Relaxed structures: Ge/Si on Si0.78125Ge0.21875(110)

Each layer is strained to the substrate's lattice, and an alloy is one quasirandom cell.

A superlattice of the two layers (Ge16Si16), relaxed in r2SCAN:
32
Lattice="3.875 0 0 0 5.48 0 0 0 31.54" pbc="T T T"
Ge 0 0.032 0.984
Ge 1.937 4.078 0.984
Ge 0 1.347 3.032
Ge 1.937 2.763 3.032
Ge 0 0.021 5.069
Ge 1.937 4.089 5.069
Ge 0 1.35 7.104
Ge 1.937 2.76 7.104
Ge 0 0.02 9.139
Ge 1.937 4.09 9.139
Ge 0 1.349 11.173
Ge 1.937 2.761 11.173
Ge 0 0.023 13.209
Ge 1.937 4.087 13.209
Ge 0 1.338 15.257
Ge 1.937 2.772 15.257
Si 1.937 4.129 17.224
Si 0 5.461 17.224
Si 0 1.379 19.115
Si 1.937 2.732 19.115
Si 1.937 4.115 21.023
Si 0 5.475 21.023
Si 0 1.375 22.933
Si 1.937 2.735 22.933
Si 1.937 4.115 24.845
Si 0 5.475 24.845
Si 0 1.375 26.755
Si 1.937 2.735 26.755
Si 1.937 4.118 28.663
Si 0 5.472 28.663
Si 0 1.389 30.555
Si 1.937 2.721 30.555
